Relaxed surfaces of Li4Ni3Mn3W2O16 (Cm)

Miller indices refer to the conventional cell with roughly a = 10.4 Å, b = 5.9 Å, c = 9.8 Å, beta = 91.3°. A slab's termination, or an adsorbate's site, needn't be the most stable one. Unless it was free, the lattice is the bulk crystal's, which may come from another functional.

A (010) slab with H added as an adsorbate (1 H, 12 Li, 9 Mn, 9 Ni, 48 O and 6 W atoms, net moment 2 μB), relaxed in r2SCAN+U with the first 22 atoms held:
85
Lattice="9.6172 0 0 0.2958 10.2837 0 0 0 23.3565" pbc="T T F"
O 1.365 9.351 6.134
Mn 2.246 0.71 6.156
O 5.863 0.793 6.291
O 3.544 2.282 6.267
Ni 7.298 9.515 6.302
O 8.513 7.839 6.412
W 4.913 1.764 7.464
Li 0.162 5.345 7.495
O 7.958 5.351 7.485
O 6.252 8.457 7.497
W 0.379 8.653 7.455
O 8.666 10.12 7.531
O 1.225 1.71 7.596
Ni 2.346 3.377 7.649
O 5.713 3.359 7.611
O 3.089 5.105 7.554
Li 4.885 5.088 7.632
O 1.117 7.003 7.734
O 3.466 0.162 7.761
Mn 7.403 6.998 7.755
Li 4.454 8.72 7.801
Li 8.988 1.552 7.85
Ni 7.053 4.328 8.927
O 8.469 7.875 8.92
O 1.266 9.525 8.908
Mn 2.226 0.931 8.967
O 5.837 1.006 9.025
O 3.443 2.33 8.95
O 0.936 4.178 8.972
Mn 2.391 6.023 8.973
O 6.017 6.174 8.984
Ni 7.275 9.51 8.975
O 3.774 7.663 9.146
O 8.26 2.628 9.167
Li 0.017 0 10.42
O 2.989 0.065 10.446
Li 4.807 0.12 10.374
O 7.878 0.186 10.408
O 1.046 1.742 10.382
Mn 7.061 1.844 10.374
O 6.11 3.423 10.437
W 9.643 3.538 10.426
O 8.435 4.943 10.432
O 3.666 5.407 10.447
O 1.445 6.811 10.432
Li 9.121 6.842 10.432
W 5.031 7.044 10.434
Ni 2.386 8.561 10.443
O 6.001 8.599 10.424
Li 4.168 3.474 10.459
O 8.287 2.594 11.631
O 3.772 7.689 11.72
O 5.892 0.993 11.806
Mn 2.173 0.97 11.886
O 0.964 4.174 11.861
Ni 7.067 4.306 11.937
Mn 2.384 6.042 11.919
O 5.991 6.141 11.867
O 1.129 9.377 11.925
Ni 7.297 9.473 11.854
O 8.424 7.815 11.951
O 3.613 2.507 12.071
Li 8.976 1.525 13.018
Li 4.869 5.016 13.128
Mn 7.345 6.974 13.122
Li 4.412 8.766 13.081
O 3.502 0.253 13.202
W 4.983 1.73 13.234
O 1.066 6.937 13.159
O 1.204 1.763 13.308
Ni 2.32 3.412 13.265
O 3.094 5.145 13.35
Li 9.731 5.313 13.339
O 6.209 8.456 13.326
O 8.615 10.092 13.332
O 5.783 3.332 13.371
O 7.923 5.33 13.386
W 0.326 8.598 13.403
O 8.431 7.812 14.458
Ni 7.224 9.511 14.549
O 5.774 0.788 14.575
Mn 2.182 0.666 14.704
O 1.32 9.314 14.723
O 3.457 2.373 14.769
H 3.838 2.885 15.489

A (010) slab with H added as an adsorbate (1 H, 12 Li, 9 Mn, 9 Ni, 48 O and 6 W atoms, net moment 4 μB), relaxed in r2SCAN+U with the first 22 atoms held:
85
Lattice="9.6172 0 0 0.2958 10.2837 0 0 0 23.3565" pbc="T T F"
O 1.365 9.351 6.134
Mn 2.246 0.71 6.156
O 5.863 0.793 6.291
O 3.544 2.282 6.267
Ni 7.298 9.515 6.302
O 8.513 7.839 6.412
W 4.913 1.764 7.464
Li 0.162 5.345 7.495
O 7.958 5.351 7.485
O 6.252 8.457 7.497
W 0.379 8.653 7.455
O 8.666 10.12 7.531
O 1.225 1.71 7.596
Ni 2.346 3.377 7.649
O 5.713 3.359 7.611
O 3.089 5.105 7.554
Li 4.885 5.088 7.632
O 1.117 7.003 7.734
O 3.466 0.162 7.761
Mn 7.403 6.998 7.755
Li 4.454 8.72 7.801
Li 8.988 1.552 7.85
O 3.446 2.335 8.932
Ni 7.059 4.316 8.924
O 8.463 7.881 8.914
O 1.264 9.523 8.91
Mn 2.23 0.936 8.965
O 5.831 1.01 9.028
O 0.94 4.165 8.981
Mn 2.385 6.025 8.955
O 6.014 6.161 8.991
Ni 7.28 9.528 8.982
O 3.778 7.639 9.149
O 8.277 2.622 9.201
O 3.03 0.069 10.417
Li 4.843 0.167 10.439
O 7.87 0.208 10.42
O 1.098 1.719 10.419
Mn 7.02 1.841 10.43
Li 4.145 3.422 10.438
O 6.099 3.442 10.422
W 9.63 3.534 10.433
O 8.471 4.966 10.447
O 1.431 6.833 10.408
W 5.066 7.064 10.432
Ni 2.406 8.587 10.439
O 6.029 8.599 10.436
O 3.587 5.379 10.473
Li 9.106 6.927 10.452
Li 0.311 10.277 10.472
O 8.281 2.609 11.649
O 3.78 7.684 11.708
O 5.835 1.018 11.832
Mn 2.377 6.084 11.822
Mn 2.219 0.905 11.883
O 3.422 2.36 11.934
O 0.986 4.15 11.884
Ni 7.059 4.308 11.933
O 5.932 6.133 11.867
O 8.663 7.966 11.949
Ni 7.34 9.52 11.901
O 1.327 9.56 11.943
Li 8.98 1.579 13.041
Li 4.487 8.758 13.028
O 3.486 0.173 13.083
Li 9.672 5.386 13.133
O 1.212 6.944 13.132
Ni 2.293 3.313 13.239
O 5.689 3.348 13.24
Li 4.988 5.06 13.198
Mn 7.302 6.97 13.192
O 1.213 1.689 13.255
O 8.695 10.164 13.342
W 4.901 1.748 13.393
O 3.152 5.133 13.41
O 7.921 5.29 13.382
O 6.27 8.528 13.368
W 0.328 8.594 13.383
H 2.793 5.632 14.152
O 8.586 7.908 14.543
O 5.854 0.813 14.586
O 3.502 2.285 14.584
Ni 7.338 9.553 14.58
Mn 2.234 0.662 14.688
O 1.387 9.334 14.669

A (010) slab with H added as an adsorbate (1 H, 12 Li, 9 Mn, 9 Ni, 48 O and 6 W atoms, net moment 2 μB), relaxed in r2SCAN+U with the first 22 atoms held:
85
Lattice="9.6172 0 0 0.2958 10.2837 0 0 0 23.3565" pbc="T T F"
O 1.365 9.351 6.134
Mn 2.246 0.71 6.156
O 5.863 0.793 6.291
O 3.544 2.282 6.267
Ni 7.298 9.515 6.302
O 8.513 7.839 6.412
W 4.913 1.764 7.464
Li 0.162 5.345 7.495
O 7.958 5.351 7.485
O 6.252 8.457 7.497
W 0.379 8.653 7.455
O 8.666 10.12 7.531
O 1.225 1.71 7.596
Ni 2.346 3.377 7.649
O 5.713 3.359 7.611
O 3.089 5.105 7.554
Li 4.885 5.088 7.632
O 1.117 7.003 7.734
O 3.466 0.162 7.761
Mn 7.403 6.998 7.755
Li 4.454 8.72 7.801
Li 8.988 1.552 7.85
O 3.438 2.326 8.926
Ni 7.066 4.326 8.948
O 8.463 7.884 8.92
O 1.269 9.528 8.906
Mn 2.227 0.921 8.957
O 5.828 1.027 9.039
O 0.972 4.198 8.997
Mn 2.393 6.004 8.963
O 6.013 6.17 8.981
Ni 7.276 9.538 8.983
O 3.77 7.597 9.135
O 8.286 2.636 9.214
Li 4.166 3.367 10.328
Li 0.02 0.023 10.434
O 3.022 0.056 10.399
O 7.873 0.204 10.432
O 1.087 1.742 10.39
W 9.654 3.532 10.439
O 1.44 6.811 10.415
Li 9.096 6.86 10.436
W 5.078 7.071 10.445
Ni 2.412 8.568 10.412
O 6.004 8.627 10.426
Li 4.833 0.204 10.475
Mn 7.03 1.851 10.462
O 6.112 3.47 10.475
O 8.478 4.959 10.455
O 3.65 5.367 10.558
O 8.312 2.604 11.67
O 3.783 7.695 11.705
Mn 2.268 1.007 11.847
O 5.888 1.038 11.844
O 6.027 6.149 11.814
O 0.997 4.144 11.895
Mn 2.365 6.092 11.859
O 1.149 9.329 11.883
Ni 7.29 9.528 11.894
O 3.683 2.651 12.035
Ni 7.126 4.315 11.985
O 8.438 7.832 11.96
Li 4.665 4.525 12.297
Li 4.489 8.804 13.01
O 3.553 0.241 13.064
Li 9.001 1.539 13.057
O 1.136 6.899 13.147
Mn 7.378 6.976 13.14
O 1.236 1.714 13.29
Ni 2.333 3.318 13.302
O 5.885 3.363 13.341
Li 9.75 5.301 13.28
W 4.96 1.836 13.435
O 3.198 5.124 13.359
O 7.978 5.349 13.401
O 6.252 8.457 13.355
W 0.37 8.604 13.381
O 8.689 10.086 13.351
H 3.209 5.613 14.186
O 8.497 7.797 14.455
O 5.889 0.784 14.581
Ni 7.294 9.503 14.57
Mn 2.308 0.656 14.655
O 3.571 2.307 14.651
O 1.413 9.293 14.668

A (010) slab with H added as an adsorbate (1 H, 12 Li, 9 Mn, 9 Ni, 48 O and 6 W atoms, net moment 4 μB), relaxed in r2SCAN+U with the first 22 atoms held:
85
Lattice="9.6172 0 0 0.2958 10.2837 0 0 0 23.3565" pbc="T T F"
O 1.365 9.351 6.134
Mn 2.246 0.71 6.156
O 5.863 0.793 6.291
O 3.544 2.282 6.267
Ni 7.298 9.515 6.302
O 8.513 7.839 6.412
W 4.913 1.764 7.464
Li 0.162 5.345 7.495
O 7.958 5.351 7.485
O 6.252 8.457 7.497
W 0.379 8.653 7.455
O 8.666 10.12 7.531
O 1.225 1.71 7.596
Ni 2.346 3.377 7.649
O 5.713 3.359 7.611
O 3.089 5.105 7.554
Li 4.885 5.088 7.632
O 1.117 7.003 7.734
O 3.466 0.162 7.761
Mn 7.403 6.998 7.755
Li 4.454 8.72 7.801
Li 8.988 1.552 7.85
O 3.441 2.333 8.933
Ni 7.052 4.318 8.919
O 8.468 7.883 8.915
O 1.268 9.525 8.91
Mn 2.229 0.932 8.964
O 5.821 1.002 9.029
O 0.926 4.173 8.979
Mn 2.396 6.026 8.97
O 6.026 6.162 8.996
Ni 7.276 9.519 8.985
O 8.26 2.617 9.197
O 3.801 7.654 9.152
Li 0.01 0.001 10.434
O 3.019 0.062 10.42
Li 4.831 0.152 10.446
O 7.862 0.21 10.421
O 1.089 1.725 10.421
Mn 7.003 1.837 10.423
Li 4.133 3.438 10.424
O 6.075 3.439 10.409
W 9.615 3.537 10.421
O 3.664 5.391 10.45
O 1.458 6.833 10.416
W 5.055 7.043 10.436
Ni 2.411 8.573 10.436
O 6.024 8.583 10.44
O 8.432 4.962 10.458
Li 9.135 6.918 10.452
O 8.251 2.612 11.65
O 3.793 7.667 11.717
O 5.825 1.022 11.835
Mn 2.229 0.926 11.884
O 3.437 2.344 11.927
O 0.94 4.156 11.864
Ni 7.031 4.29 11.9
Mn 2.394 6.042 11.887
O 6.02 6.14 11.914
O 8.608 7.971 11.933
Ni 7.299 9.527 11.887
O 1.299 9.565 11.939
Li 9.005 1.534 12.968
O 3.473 0.169 13.091
Li 4.814 5.049 13.079
O 1.134 6.992 13.117
Li 4.409 8.721 13.081
O 1.224 1.714 13.247
Ni 2.333 3.364 13.223
Mn 7.278 7.034 13.211
O 5.713 3.375 13.264
O 3.055 5.109 13.317
Li 0.253 5.34 13.309
W 0.318 8.627 13.325
O 8.641 10.159 13.329
W 4.899 1.768 13.399
O 6.218 8.529 13.365
O 8.019 5.188 13.484
H 7.663 4.77 14.275
O 8.472 7.873 14.498
O 5.851 0.821 14.585
O 3.522 2.271 14.59
Ni 7.306 9.555 14.58
Mn 2.205 0.671 14.681
O 1.299 9.366 14.67

A (010) slab (12 Li, 9 Mn, 9 Ni, 48 O and 6 W atoms, net moment 1 μB), relaxed in r2SCAN+U with the first 22 atoms held:
84
Lattice="9.6172 0 0 0.2958 10.2837 0 0 0 23.3565" pbc="T T F"
O 1.365 9.351 6.134
Mn 2.246 0.71 6.156
O 5.863 0.793 6.291
O 3.544 2.282 6.267
Ni 7.298 9.515 6.302
O 8.513 7.839 6.412
W 4.913 1.764 7.464
Li 0.162 5.345 7.495
O 7.958 5.351 7.485
O 6.252 8.457 7.497
W 0.379 8.653 7.455
O 8.666 10.12 7.531
O 1.225 1.71 7.596
Ni 2.346 3.377 7.649
O 5.713 3.359 7.611
O 3.089 5.105 7.554
Li 4.885 5.088 7.632
O 1.117 7.003 7.734
O 3.466 0.162 7.761
Mn 7.403 6.998 7.755
Li 4.454 8.72 7.801
Li 8.988 1.552 7.85
O 3.438 2.325 8.928
Ni 7.061 4.331 8.939
O 8.463 7.883 8.922
O 1.267 9.528 8.907
Mn 2.226 0.92 8.955
O 5.826 1.025 9.035
O 0.974 4.192 9.004
Mn 2.393 6.005 8.973
O 6.016 6.17 8.98
Ni 7.274 9.533 8.984
O 3.771 7.606 9.136
O 8.288 2.632 9.214
Li 4.166 3.408 10.329
Li 0.007 0.02 10.426
O 3.022 0.037 10.391
O 7.858 0.206 10.436
O 1.085 1.733 10.383
W 9.638 3.525 10.43
O 1.453 6.798 10.43
Li 9.118 6.867 10.45
W 5.069 7.064 10.441
Ni 2.4 8.554 10.421
O 5.997 8.624 10.427
Li 4.83 0.186 10.458
Mn 7.018 1.853 10.457
O 6.116 3.474 10.462
O 8.483 4.96 10.451
O 3.676 5.368 10.532
O 8.294 2.601 11.667
O 3.775 7.676 11.712
Mn 2.268 0.975 11.829
O 5.85 1.059 11.832
O 6.028 6.154 11.823
O 0.96 4.109 11.927
Mn 2.397 6.052 11.897
O 1.144 9.364 11.882
Ni 7.28 9.53 11.897
O 3.632 2.634 11.996
Ni 7.124 4.327 11.978
O 8.434 7.85 11.96
Li 4.663 4.612 12.378
Li 9.008 1.552 13.044
O 3.555 0.233 13.073
O 1.132 6.942 13.145
Mn 7.377 6.988 13.139
Li 4.459 8.763 13.057
Ni 2.31 3.344 13.195
O 1.273 1.767 13.263
O 5.867 3.367 13.313
O 3.06 5.005 13.266
O 8.672 10.112 13.346
W 4.957 1.834 13.425
Li 0.175 5.335 13.399
O 7.999 5.365 13.382
O 6.248 8.474 13.356
W 0.369 8.618 13.383
O 8.492 7.823 14.456
O 5.864 0.811 14.599
O 3.524 2.371 14.57
Ni 7.289 9.519 14.572
Mn 2.31 0.682 14.653
O 1.398 9.347 14.663
